Relaxed structures: Pnma Rb2ZnCl4(001) on Fm-3m NaF(100)

2 cells of Rb2ZnCl4(001) on 12 of NaF(100), with [100] along [010]; the film is strained by −1.4% and −4.0% in the plane and +2.5% along its normal. The learned potential PET-MAD placed the film on the substrate, for up to three pairs of terminations. DFT then relaxed up to 6 Å on each side of the interface, with the rest of the substrate held and the rest of the film rigid, and the same atoms of each slab alone.

The interface (48 Cl, 96 F, 96 Na, 24 Rb and 12 Zn atoms), relaxed in r2SCAN+rVV10:
276
Lattice="-6.4288 6.4288 0 -9.6432 -9.6432 0 0 0 50.4" pbc="T T F"
F -9.641 -6.431 7.36
Na -11.25 -4.824 7.396
Na -8.035 -4.824 7.396
F -12.855 -3.216 7.36
F -9.641 -3.216 7.36
F -6.427 -3.216 7.36
Na -14.464 -1.61 7.396
Na -11.25 -1.61 7.396
Na -8.035 -1.61 7.396
Na -4.821 -1.61 7.396
F -12.855 -0.002 7.36
F -9.641 -0.002 7.36
F -6.427 -0.002 7.36
F -3.212 -0.002 7.36
Na -11.25 1.605 7.396
Na -8.035 1.604 7.396
Na -4.821 1.605 7.396
Na -1.607 1.605 7.396
F -9.641 3.213 7.36
F -6.427 3.213 7.36
F -3.212 3.213 7.36
Na -8.035 4.819 7.396
Na -4.821 4.819 7.396
F -6.427 6.427 7.36
F -11.243 -8.032 9.677
Na -12.852 -6.426 9.671
Na -9.637 -6.426 9.671
F -14.457 -4.818 9.677
F -11.243 -4.818 9.677
F -8.028 -4.818 9.677
Na -16.066 -3.212 9.671
Na -12.852 -3.212 9.671
Na -9.637 -3.212 9.671
Na -6.423 -3.211 9.671
F -14.457 -1.604 9.677
F -11.243 -1.604 9.677
F -8.028 -1.603 9.677
F -4.814 -1.603 9.677
Na -12.852 0.003 9.671
Na -9.637 0.003 9.671
Na -6.423 0.003 9.671
Na -3.209 0.003 9.671
F -11.243 1.611 9.677
F -8.028 1.611 9.677
F -4.814 1.611 9.677
Na -9.637 3.217 9.671
Na -6.423 3.217 9.671
F -8.028 4.825 9.677
Na -8.036 -8.036 11.965
F -9.643 -6.429 11.965
F -6.429 -6.429 11.965
Na -11.25 -4.822 11.965
Na -8.036 -4.822 11.965
Na -4.822 -4.822 11.965
F -12.857 -3.214 11.965
F -9.643 -3.214 11.965
F -6.429 -3.214 11.965
F -3.214 -3.214 11.965
Na -11.25 -1.607 11.965
Na -8.036 -1.607 11.965
Na -4.822 -1.607 11.965
Na -1.607 -1.607 11.965
F -9.643 0 11.965
F -6.429 0 11.965
F -3.214 0 11.965
F 0 0 11.965
Na -8.036 1.607 11.965
Na -4.822 1.607 11.965
Na -1.607 1.607 11.965
F -6.429 3.214 11.965
F -3.214 3.214 11.965
Na -4.822 4.822 11.965
F -8.036 -8.036 14.238
Na -9.643 -6.429 14.238
Na -6.429 -6.429 14.238
F -11.25 -4.822 14.238
F -8.036 -4.822 14.238
F -4.822 -4.822 14.238
Na -12.857 -3.214 14.238
Na -9.643 -3.214 14.238
Na -6.429 -3.214 14.238
Na -3.214 -3.214 14.238
F -11.25 -1.607 14.238
F -8.036 -1.607 14.238
F -4.822 -1.607 14.238
F -1.607 -1.607 14.238
Na -9.643 0 14.238
Na -6.429 0 14.238
Na -3.214 0 14.238
Na 0 0 14.238
F -8.036 1.607 14.238
F -4.822 1.607 14.238
F -1.607 1.607 14.238
Na -6.429 3.214 14.238
Na -3.214 3.214 14.238
F -4.822 4.822 14.238
Na -8.036 -8.036 16.511
F -9.643 -6.429 16.511
F -6.429 -6.429 16.511
Na -11.25 -4.822 16.511
Na -8.036 -4.822 16.511
Na -4.822 -4.822 16.511
F -12.857 -3.214 16.511
F -9.643 -3.214 16.511
F -6.429 -3.214 16.511
F -3.214 -3.214 16.511
Na -11.25 -1.607 16.511
Na -8.036 -1.607 16.511
Na -4.822 -1.607 16.511
Na -1.607 -1.607 16.511
F -9.643 0 16.511
F -6.429 0 16.511
F -3.214 0 16.511
F 0 0 16.511
Na -8.036 1.607 16.511
Na -4.822 1.607 16.511
Na -1.607 1.607 16.511
F -6.429 3.214 16.511
F -3.214 3.214 16.511
Na -4.822 4.822 16.511
F -8.037 -8.034 18.799
Na -9.652 -6.433 18.78
Na -6.433 -6.425 18.798
F -11.263 -4.822 18.795
F -8.038 -4.819 18.78
F -4.825 -4.821 18.799
Na -12.862 -3.208 18.797
Na -9.65 -3.21 18.78
Na -6.426 -3.206 18.779
F -11.257 -1.6 18.797
F -8.035 -1.595 18.796
F -4.81 -1.603 18.81
Na -9.65 0.004 18.796
Na -6.415 -0.002 18.812
Na -3.215 0 18.825
F -8.028 1.601 18.794
F -4.815 1.604 18.832
F -1.611 1.597 18.811
Na -9.643 3.211 18.789
Na -6.423 3.209 18.806
Na -3.212 3.2 18.812
F -8.033 4.819 18.804
F -4.815 4.816 18.793
Na -6.427 6.429 18.79
F -9.655 -6.423 21.04
Na -8.046 -4.813 21.035
F -9.647 -3.21 21.04
F -6.432 -3.201 21.042
Na -8.036 -8.035 21.097
F -6.447 -6.411 21.113
Na -14.441 -4.841 21.053
Na -11.282 -4.808 21.075
Na -4.824 -4.821 21.094
F -12.864 -3.196 21.099
Na -11.266 -1.592 21.079
Na -8.052 -1.576 21.074
Na -4.802 -1.611 21.119
F -9.662 0.009 21.099
F -6.392 -0.021 21.134
Na -8.018 1.584 21.056
Na -1.604 1.587 21.121
F -9.641 3.21 21.068
F -6.415 3.199 21.111
F -3.191 3.179 21.134
Na -8.025 4.809 21.081
F -6.425 6.427 21.066
F -3.214 0 21.185
Na -4.818 1.603 21.181
Na -9.654 -6.339 23.23
Na -6.517 -3.203 23.232
F -14.408 -4.851 23.252
F -8.066 -4.789 23.332
Na -9.683 -3.172 23.263
F -11.264 -1.59 23.34
F -8.003 1.552 23.256
Na -9.525 3.171 23.3
Na -6.389 6.311 23.297
F -8.129 -7.996 23.431
Na -6.436 -6.421 23.418
F -11.225 -4.785 23.369
F -4.86 -4.727 23.435
F -8.069 -1.629 23.364
F -8.03 4.815 23.352
F -11.162 -8.035 23.504
Na -12.821 -6.398 23.465
Na -12.873 -3.191 23.456
F -4.818 -1.693 23.503
Na -9.662 0.016 23.463
Na -6.46 -0.032 23.465
Na -3.183 -0.031 23.535
Na -6.431 3.219 23.45
F -4.805 1.595 23.663
Rb -4.912 -3.248 25.942
Rb -9.608 -7.935 25.952
Cl -5.774 5.049 26.142
Cl -8.262 2.539 26.154
Cl -12.958 -2.45 26.289
Cl -10.416 0.1 26.3
Cl -11.878 -5.881 26.674
Cl -6.997 -1.009 26.657
Cl -7.555 -5.32 26.792
Cl -2.886 -0.357 26.775
Rb -5.14 1.928 26.893
Rb -9.844 -3.014 26.957
Zn -12.397 -0.471 27.149
Zn -7.726 4.501 27.071
Zn -11.435 -6.292 28.846
Zn -6.575 -1.421 28.831
Cl -9.859 -7.849 29.233
Cl -5.015 -2.991 29.231
Cl -7.208 3.995 29.235
Rb -14.04 -3.671 29.287
Cl -12.006 -0.869 29.338
Rb -9.205 1.185 29.317
Cl -10.839 -4.367 29.857
Cl -8.488 -2.019 29.867
Cl -6.037 0.497 29.87
Cl -3.692 2.812 29.916
Rb -7.703 -5.164 30.273
Rb -2.903 -0.332 30.266
Rb -10.859 -2.022 32.173
Rb -6.038 2.799 32.173
Cl -14.007 -1.222 32.433
Cl -11.659 1.113 32.44
Cl -9.185 3.599 32.433
Cl -6.837 5.935 32.44
Cl -8.713 -4.172 33.298
Cl -3.891 0.649 33.298
Rb -10.748 -6.956 33.403
Cl -13.009 -4.686 33.365
Rb -5.927 -2.134 33.403
Cl -8.188 0.135 33.365
Zn -14.59 -3.112 33.485
Zn -9.769 1.709 33.485
Zn -9.32 -3.564 35.403
Zn -4.498 1.258 35.403
Rb -6.733 -6.149 35.49
Cl -10.897 -1.986 35.527
Rb -1.912 -1.328 35.49
Cl -6.075 2.836 35.527
Cl -15.194 -2.504 35.591
Cl -10.373 2.318 35.591
Cl -7.428 -2.968 36.446
Cl -2.606 1.854 36.446
Cl -9.903 -5.45 36.46
Cl -5.081 -0.629 36.46
Rb -13.05 -4.653 36.717
Rb -8.228 0.169 36.717
Rb -9.837 -7.868 38.631
Rb -5.015 -3.046 38.631
Cl -13.117 -2.228 38.907
Cl -10.653 0.235 38.912
Cl -8.296 2.594 38.907
Cl -5.832 5.057 38.912
Cl -11.954 -5.756 39.748
Cl -7.132 -0.934 39.748
Cl -7.701 -5.185 39.763
Rb -9.964 -2.921 39.845
Cl -2.879 -0.364 39.763
Rb -5.142 1.901 39.845
Zn -12.548 -0.334 39.976
Zn -7.727 4.488 39.976
Rb -13.921 -3.787 41.805
Rb -9.1 1.034 41.805
Zn -11.403 -6.306 41.907
Zn -6.582 -1.484 41.907
Cl -9.808 -7.907 42.065
Cl -4.986 -3.086 42.065
Cl -12.039 -0.857 42.113
Cl -7.217 3.965 42.113
Cl -10.833 -4.373 42.868
Cl -8.516 -2.051 42.868
Cl -6.012 0.448 42.868
Cl -3.694 2.77 42.868
Rb -7.757 -5.123 43.04
Rb -2.935 -0.301 43.04

The strained slab of Pnma Rb2ZnCl4(001) alone (48 Cl, 24 Rb and 12 Zn atoms), relaxed in r2SCAN+rVV10:
84
Lattice="-6.4288 6.4288 0 -9.6432 -9.6432 0 0 0 30.72" pbc="T T F"
Cl -11.118 -0.198 6.557
Cl -6.303 4.617 6.556
Rb -9.944 -8.319 7.088
Rb -5.126 -3.496 7.077
Cl -13.429 -2.679 7.784
Cl -7.131 -1.164 7.844
Cl -8.617 2.144 7.809
Cl -11.941 -5.967 7.861
Cl -7.866 -5.372 7.987
Cl -3.042 -0.543 7.99
Zn -12.711 -0.571 8.085
Zn -7.894 4.252 8.092
Rb -10.071 -2.881 8.171
Rb -5.233 1.963 8.168
Zn -11.431 -6.273 10.021
Zn -6.622 -1.443 10.005
Cl -11.807 -0.681 10.21
Cl -6.974 4.15 10.209
Cl -9.877 -7.86 10.387
Cl -5.06 -3.022 10.389
Rb -13.998 -3.551 10.856
Rb -9.192 1.275 10.881
Cl -10.814 -4.351 11.032
Cl -6.003 0.481 11.01
Cl -8.457 -1.996 11.192
Cl -3.628 2.816 11.2
Rb -7.672 -5.173 11.339
Rb -2.86 -0.364 11.334
Rb -10.859 -2.022 13.297
Rb -6.038 2.799 13.297
Cl -14.007 -1.222 13.557
Cl -11.659 1.113 13.564
Cl -9.185 3.599 13.557
Cl -6.837 5.935 13.564
Cl -8.713 -4.172 14.422
Cl -3.891 0.649 14.422
Rb -10.748 -6.956 14.527
Cl -13.009 -4.686 14.489
Rb -5.927 -2.134 14.527
Cl -8.188 0.135 14.489
Zn -14.59 -3.112 14.609
Zn -9.769 1.709 14.609
Zn -9.32 -3.564 16.527
Zn -4.498 1.258 16.527
Rb -6.733 -6.149 16.614
Rb -1.912 -1.328 16.614
Cl -15.194 -2.504 16.715
Cl -10.897 -1.986 16.651
Cl -10.373 2.318 16.715
Cl -6.075 2.836 16.651
Cl -9.903 -5.45 17.584
Cl -7.428 -2.968 17.57
Cl -5.081 -0.629 17.584
Cl -2.606 1.854 17.57
Rb -13.05 -4.653 17.841
Rb -8.228 0.169 17.841
Rb -9.837 -7.868 19.755
Rb -5.015 -3.046 19.755
Cl -13.117 -2.228 20.031
Cl -10.653 0.235 20.036
Cl -8.296 2.594 20.031
Cl -5.832 5.057 20.036
Cl -11.954 -5.756 20.872
Cl -7.701 -5.185 20.887
Cl -7.132 -0.934 20.872
Cl -2.879 -0.364 20.887
Rb -9.964 -2.921 20.969
Rb -5.142 1.901 20.969
Zn -12.548 -0.334 21.1
Zn -7.727 4.488 21.1
Rb -13.921 -3.787 22.929
Rb -9.1 1.034 22.929
Zn -11.403 -6.306 23.031
Zn -6.582 -1.484 23.031
Cl -9.808 -7.907 23.189
Cl -4.986 -3.086 23.189
Cl -12.039 -0.857 23.237
Cl -7.217 3.965 23.237
Cl -10.833 -4.373 23.992
Cl -8.516 -2.051 23.992
Cl -6.012 0.448 23.992
Cl -3.694 2.77 23.992
Rb -7.757 -5.123 24.164
Rb -2.935 -0.301 24.164
